Relaxed surfaces of AsSb2 (P-3m1)

Miller indices refer to the conventional cell with roughly a = 4.2 Å, c = 5.1 Å. A slab's termination, or an adsorbate's site, needn't be the most stable one. Unless it was free, the lattice is the bulk crystal's, which may come from another functional.

A (10-10) slab (8 As and 16 Sb atoms), relaxed in r2SCAN+rVV10 with the first 10 atoms held:
24
Lattice="4.1711 0 0 0 10.2185 0 0 0 28.7292" pbc="T T F"
Sb 0 1.637 11.956
Sb 0 6.746 11.956
Sb 2.086 3.473 13.16
Sb 2.086 8.582 13.16
As 0 0 14.365
As 0 5.109 14.365
Sb 2.086 1.637 15.569
Sb 2.086 6.746 15.569
Sb 0 3.473 16.773
Sb 0 8.582 16.773
As 0 10.046 7.283
Sb 2.086 1.282 8.218
Sb 2.086 6.606 8.202
Sb 0 8.273 9.303
Sb 0 3.461 9.562
As 2.086 5.022 10.398
As 2.086 0.161 10.812
As 2.086 4.948 17.917
As 2.086 0.087 18.331
Sb 0 1.648 19.167
Sb 0 7.055 19.426
Sb 2.086 3.828 20.511
Sb 2.086 8.722 20.527
As 0 5.282 21.446

A (10-10) slab (4 As and 8 Sb atoms), relaxed in r2SCAN+rVV10:
12
Lattice="4.1711 0 0 0 5.1093 0 0 0 27.5251" pbc="T T F"
Sb 0 3.327 6.904
As 2.086 4.737 7.958
Sb 0 1.664 9.316
Sb 2.086 3.361 10.367
As 0 0.047 12.082
Sb 2.086 1.504 13.058
Sb 0 3.606 14.467
As 2.086 5.063 15.444
Sb 0 1.749 17.158
Sb 2.086 3.445 18.209
As 0 0.372 19.567
Sb 2.086 1.782 20.621

A (01-12) slab (8 As and 16 Sb atoms), relaxed in r2SCAN+rVV10:
24
Lattice="4.1711 0 0 0 8.8487 0 0 0 30.1623" pbc="T T F"
Sb 2.086 2.208 7.191
As 0 0.522 7.752
Sb 2.086 6.884 8.251
Sb 0 5.015 9.157
As 2.086 2.973 9.749
Sb 0 1.116 10.395
Sb 2.086 7.854 10.949
As 0 5.844 11.752
Sb 2.086 4.137 12.527
Sb 0 1.936 13.503
As 2.086 0.188 13.924
Sb 0 6.874 14.832
Sb 2.086 4.923 15.33
As 0 2.76 16.238
Sb 2.086 1.012 16.659
Sb 0 7.66 17.635
As 2.086 5.952 18.411
Sb 0 3.942 19.213
Sb 2.086 1.832 19.767
As 0 8.824 20.413
Sb 2.086 6.782 21.005
Sb 0 4.912 21.911
As 2.086 2.426 22.41
Sb 0 0.739 22.971

A (02-21) slab (9 As and 18 Sb atoms), relaxed in r2SCAN+rVV10 with the first 11 atoms held:
27
Lattice="4.1711 0 0 -2.0856 10.8382 0 0 0 29.0161" pbc="T T F"
Sb 2.086 5.281 11.659
As 0 7.225 12.249
Sb 2.086 9.169 12.838
Sb 2.086 0.463 13.362
As 0 2.408 13.952
Sb 2.086 4.352 14.541
Sb 0 6.485 15.065
As 2.086 8.429 15.654
Sb 0 10.373 16.244
Sb 0 1.667 16.767
As 2.086 3.612 17.357
As 2.085 10.662 7.32
Sb 2.084 1.528 7.696
Sb -0.004 4.12 8.246
As 2.08 5.71 8.925
Sb -0.003 7.936 9.524
Sb 2.081 9.879 9.888
As 2.085 1.265 10.423
Sb -0.002 3.022 10.978
Sb 0.004 5.752 18.038
Sb 2.087 7.697 18.618
As 0.006 9.927 19.293
Sb 0.005 0.792 19.649
Sb 2.091 3.199 20.092
As 0.005 4.852 20.605
Sb 2.088 7.264 21.493
Sb 0.003 9.212 21.887

A (10-11) slab (10 As and 20 Sb atoms), relaxed in r2SCAN+rVV10 with the first 12 atoms held:
30
Lattice="4.1711 0 0 0 12.5145 0 0 0 29.0278" pbc="T T F"
As 0 0.001 12.018
As 2.086 6.258 12.018
Sb 2.086 3.532 13.039
Sb 0 9.789 13.039
Sb 2.086 0.642 13.946
Sb 0 6.9 13.946
As 0 4.173 14.967
As 2.086 10.43 14.967
Sb 0 1.446 15.989
Sb 2.086 7.704 15.989
Sb 2.086 4.814 16.895
Sb 0 11.072 16.895
Sb 0 1.734 7.092
Sb 0 11.491 7.851
Sb 2.086 4.971 7.965
As 2.086 2.423 8.73
As 0 8.244 9.045
Sb 0 5.69 9.854
Sb 2.086 11.81 9.856
Sb 2.086 8.991 10.675
Sb 0 2.622 11.193
As 0 8.464 17.67
As 2.086 2.045 18.533
Sb 0 5.445 19.205
Sb 2.086 11.897 19.184
Sb 2.086 8.698 20.033
Sb 0 2.74 20.196
As 2.086 6.173 20.823
As 0 12.033 20.987
Sb 0 9.535 21.848

A (20-21) slab (18 As and 36 Sb atoms), relaxed in r2SCAN+rVV10 with the first 24 atoms held:
54
Lattice="4.1711 0 0 0 21.6764 0 0 0 29.6502" pbc="T T F"
Sb 0 4.755 12.249
Sb 2.086 15.593 12.249
Sb 2.086 1.267 12.293
As 2.086 8.43 12.271
Sb 0 12.106 12.293
As 0 19.269 12.271
As 0 2.409 13.974
Sb 2.086 6.085 13.996
Sb 0 9.572 13.952
As 2.086 13.247 13.974
Sb 0 16.923 13.996
Sb 2.086 20.41 13.952
Sb 0 0.064 15.699
Sb 2.086 3.551 15.654
As 0 7.226 15.677
Sb 2.086 10.902 15.699
Sb 0 14.389 15.654
As 2.086 18.065 15.677
As 2.086 1.205 17.379
Sb 0 4.881 17.402
Sb 2.086 8.368 17.357
As 0 12.044 17.379
Sb 2.086 15.719 17.402
Sb 0 19.206 17.357
Sb 2.086 1.251 7.232
As 0 4.841 7.268
Sb 2.086 8.447 7.257
Sb 2.086 13.313 8.645
Sb 0 2.588 8.705
Sb 2.086 5.897 8.677
As 0 9.382 8.742
Sb 0 16.758 8.684
As 2.086 20.728 8.839
As 0 14.431 10.001
Sb 2.086 17.843 10.352
Sb 2.086 11.079 10.532
Sb 0 21.404 10.482
Sb 0 7.461 10.728
As 2.086 3.705 10.773
Sb 2.086 13.013 18.922
As 0 16.769 18.877
Sb 0 9.395 19.118
Sb 2.086 20.746 19.168
Sb 0 2.631 19.298
As 2.086 6.043 19.65
As 0 21.423 20.811
As 2.086 11.092 20.908
Sb 2.086 17.886 20.945
Sb 2.086 3.715 20.966
Sb 0 7.161 21.005
Sb 0 14.577 20.974
Sb 0 12.027 22.394
As 2.086 15.633 22.382
Sb 0 19.223 22.418

A (01-11) slab (5 As and 10 Sb atoms), relaxed in r2SCAN+rVV10:
15
Lattice="4.1711 0 0 -2.0856 6.2573 0 0 0 26.1549" pbc="T T F"
Sb 0 4.244 7.131
Sb 2.086 2.024 7.333
As 0 0.003 7.353
Sb 0 0.043 10.071
As 2.086 2.076 10.052
Sb 0 4.11 10.064
Sb 2.086 2.149 13.026
As 0 4.171 13.077
Sb 2.086 6.193 13.129
As 0 0.008 16.103
Sb 2.086 2.041 16.084
Sb 0 4.231 16.091
Sb 0 0.06 18.822
As 2.086 2.081 18.802
Sb 0 4.097 19.024
